Relaxed structures from a DFT study of TaF5 adsorbed on bare Ge(100), with buckled dimers (p(2×2))

They can include metastable forms and reference structures, such as a clean host or a free molecule. Learned potentials proposed many of the starting structures, and made any amorphous part.

A slab (F5Ge56H16Ta), relaxed in r2SCAN+rVV10 with the first 32 atoms held:
78
Lattice="11.3135 0 0 0 11.3135 0 0 0 31" pbc="T T F"
H 3.683 0.842 5.007
H 9.322 0.855 5
H 4.815 1.974 5.007
H 10.459 1.992 5
H 0.855 3.665 5
H 6.498 3.683 5.007
H 1.992 4.802 5
H 7.63 4.815 5.007
H 3.665 6.511 5
H 9.34 6.498 5.007
H 4.802 7.649 5
H 10.472 7.63 5.007
H 0.842 9.34 5.007
H 6.511 9.322 5
H 1.974 10.472 5.007
H 7.649 10.459 5
Ge 2.828 0 5.938
Ge 8.485 0 5.938
Ge 0 2.828 5.938
Ge 5.657 2.828 5.938
Ge 2.828 5.657 5.938
Ge 8.485 5.657 5.938
Ge 0 8.485 5.938
Ge 5.657 8.485 5.938
Ge 1.414 1.414 7.353
Ge 7.071 1.414 7.353
Ge 4.243 4.243 7.353
Ge 9.899 4.243 7.353
Ge 1.414 7.071 7.353
Ge 7.071 7.071 7.353
Ge 4.243 9.899 7.353
Ge 9.899 9.899 7.353
Ge 11.309 0.004 8.766
Ge 8.522 2.792 8.763
Ge 2.786 2.871 8.754
Ge 0.012 5.648 8.755
Ge 5.646 5.668 8.764
Ge 2.874 8.439 8.766
Ge 8.443 8.527 8.755
Ge 5.665 11.301 8.755
Ge 4.22 1.429 10.07
Ge 7.087 4.227 10.093
Ge 9.885 7.094 10.07
Ge 1.442 9.872 10.097
Ge 9.916 1.397 10.254
Ge 1.401 4.268 10.252
Ge 4.263 7.05 10.276
Ge 7.045 9.912 10.252
Ge 2.834 0.008 11.479
Ge 5.62 2.837 11.453
Ge 8.477 5.693 11.454
Ge 11.306 8.48 11.478
Ge 0.018 2.821 11.698
Ge 2.823 5.651 11.732
Ge 5.663 8.49 11.732
Ge 8.492 11.295 11.698
Ge 7.031 1.493 12.995
Ge 9.819 4.28 12.996
Ge 1.567 1.453 13.068
Ge 4.192 4.061 13.056
Ge 7.252 7.12 13.057
Ge 1.447 7.225 13.074
Ge 9.86 9.746 13.068
Ge 4.088 9.865 13.075
Ge 0.69 10.622 13.833
Ge 4.91 0.694 13.897
Ge 6.261 5.051 13.928
Ge 10.618 6.402 13.898
Ge 8.009 3.303 14.326
Ge 3.234 2.412 14.717
Ge 8.901 8.078 14.717
Ge 2.378 8.933 14.677
F 6.136 5.177 15.932
F 6.123 2.566 16.659
F 8.746 5.189 16.658
Ta 7.416 3.897 16.964
F 8.572 2.741 17.813
F 6.596 4.717 18.419

A slab (F5Ge56H16Ta), relaxed in r2SCAN+rVV10 with the first 32 atoms held:
78
Lattice="11.3135 0 0 0 11.3135 0 0 0 31" pbc="T T F"
H 3.683 0.842 5.007
H 9.322 0.855 5
H 4.815 1.974 5.007
H 10.459 1.992 5
H 0.855 3.665 5
H 6.498 3.683 5.007
H 1.992 4.802 5
H 7.63 4.815 5.007
H 3.665 6.511 5
H 9.34 6.498 5.007
H 4.802 7.649 5
H 10.472 7.63 5.007
H 0.842 9.34 5.007
H 6.511 9.322 5
H 1.974 10.472 5.007
H 7.649 10.459 5
Ge 2.828 0 5.938
Ge 8.485 0 5.938
Ge 0 2.828 5.938
Ge 5.657 2.828 5.938
Ge 2.828 5.657 5.938
Ge 8.485 5.657 5.938
Ge 0 8.485 5.938
Ge 5.657 8.485 5.938
Ge 1.414 1.414 7.353
Ge 7.071 1.414 7.353
Ge 4.243 4.243 7.353
Ge 9.899 4.243 7.353
Ge 1.414 7.071 7.353
Ge 7.071 7.071 7.353
Ge 4.243 9.899 7.353
Ge 9.899 9.899 7.353
Ge 5.656 0.009 8.766
Ge 11.303 0.004 8.764
Ge 8.529 2.773 8.753
Ge 2.789 2.872 8.766
Ge 0.032 5.641 8.751
Ge 5.646 5.665 8.76
Ge 2.859 8.442 8.761
Ge 8.441 8.534 8.758
Ge 9.902 7.09 10.045
Ge 4.221 1.452 10.114
Ge 7.079 4.192 10.066
Ge 1.428 9.875 10.1
Ge 9.922 1.391 10.264
Ge 1.405 4.264 10.273
Ge 4.249 7.05 10.254
Ge 7.046 9.935 10.252
Ge 8.521 5.63 11.37
Ge 5.635 2.865 11.519
Ge 11.277 8.487 11.488
Ge 2.829 11.302 11.484
Ge 8.452 0.033 11.727
Ge 0.003 2.827 11.718
Ge 2.838 5.658 11.746
Ge 5.633 8.508 11.682
Ge 7.206 7.032 12.843
Ge 9.727 4.204 13.024
Ge 1.565 1.447 13.065
Ge 7.108 1.611 13.094
Ge 4.224 4.124 13.133
Ge 1.462 7.25 13.069
Ge 9.856 9.806 13.073
Ge 4.109 9.882 13.079
Ge 10.674 6.294 13.826
Ge 4.973 0.717 13.855
Ge 0.707 10.627 13.883
Ge 6.357 5.051 13.998
Ge 8.893 7.945 14.407
Ge 3.262 2.382 14.694
Ge 8.084 3.295 14.723
Ge 2.41 8.933 14.698
F 6.2 8.815 15.721
F 6.317 6.172 15.807
Ta 7.296 7.667 16.74
F 8.573 6.361 17.145
F 8.225 9.05 17.543
F 6.134 7.402 18.167

A slab (F5Ge56H16Ta), relaxed in r2SCAN+rVV10 with the first 32 atoms held:
78
Lattice="11.3135 0 0 0 11.3135 0 0 0 31" pbc="T T F"
H 3.683 0.842 5.007
H 9.322 0.855 5
H 4.815 1.974 5.007
H 10.459 1.992 5
H 0.855 3.665 5
H 6.498 3.683 5.007
H 1.992 4.802 5
H 7.63 4.815 5.007
H 3.665 6.511 5
H 9.34 6.498 5.007
H 4.802 7.649 5
H 10.472 7.63 5.007
H 0.842 9.34 5.007
H 6.511 9.322 5
H 1.974 10.472 5.007
H 7.649 10.459 5
Ge 2.828 0 5.938
Ge 8.485 0 5.938
Ge 0 2.828 5.938
Ge 5.657 2.828 5.938
Ge 2.828 5.657 5.938
Ge 8.485 5.657 5.938
Ge 0 8.485 5.938
Ge 5.657 8.485 5.938
Ge 1.414 1.414 7.353
Ge 7.071 1.414 7.353
Ge 4.243 4.243 7.353
Ge 9.899 4.243 7.353
Ge 1.414 7.071 7.353
Ge 7.071 7.071 7.353
Ge 4.243 9.899 7.353
Ge 9.899 9.899 7.353
Ge 11.298 0.031 8.751
Ge 8.528 2.789 8.767
Ge 2.785 2.859 8.761
Ge 0.008 5.646 8.76
Ge 5.666 5.656 8.766
Ge 2.877 8.441 8.757
Ge 8.43 8.529 8.754
Ge 5.661 11.303 8.765
Ge 1.433 9.902 10.045
Ge 4.218 1.428 10.1
Ge 7.109 4.221 10.114
Ge 9.849 7.079 10.066
Ge 9.921 1.405 10.273
Ge 1.393 4.249 10.254
Ge 4.279 7.046 10.252
Ge 7.048 9.922 10.264
Ge 11.287 8.521 11.37
Ge 5.645 2.83 11.485
Ge 8.522 5.635 11.519
Ge 2.831 11.277 11.487
Ge 8.484 0.003 11.718
Ge 0.002 2.839 11.745
Ge 2.851 5.633 11.682
Ge 5.69 8.451 11.726
Ge 1.376 7.206 12.844
Ge 9.861 9.727 13.024
Ge 1.594 1.462 13.068
Ge 7.106 1.566 13.065
Ge 4.225 4.11 13.08
Ge 9.781 4.224 13.132
Ge 7.268 7.107 13.094
Ge 4.151 9.857 13.071
Ge 0.639 10.674 13.823
Ge 4.971 0.708 13.882
Ge 6.373 4.974 13.856
Ge 10.709 6.356 14
Ge 2.291 8.894 14.405
Ge 3.276 2.409 14.698
Ge 8.04 3.263 14.694
Ge 8.952 8.083 14.724
F 3.163 6.209 15.742
F 0.52 6.307 15.807
Ta 2.001 7.306 16.742
F 0.678 8.574 17.119
F 3.367 8.253 17.553
F 1.736 6.156 18.179
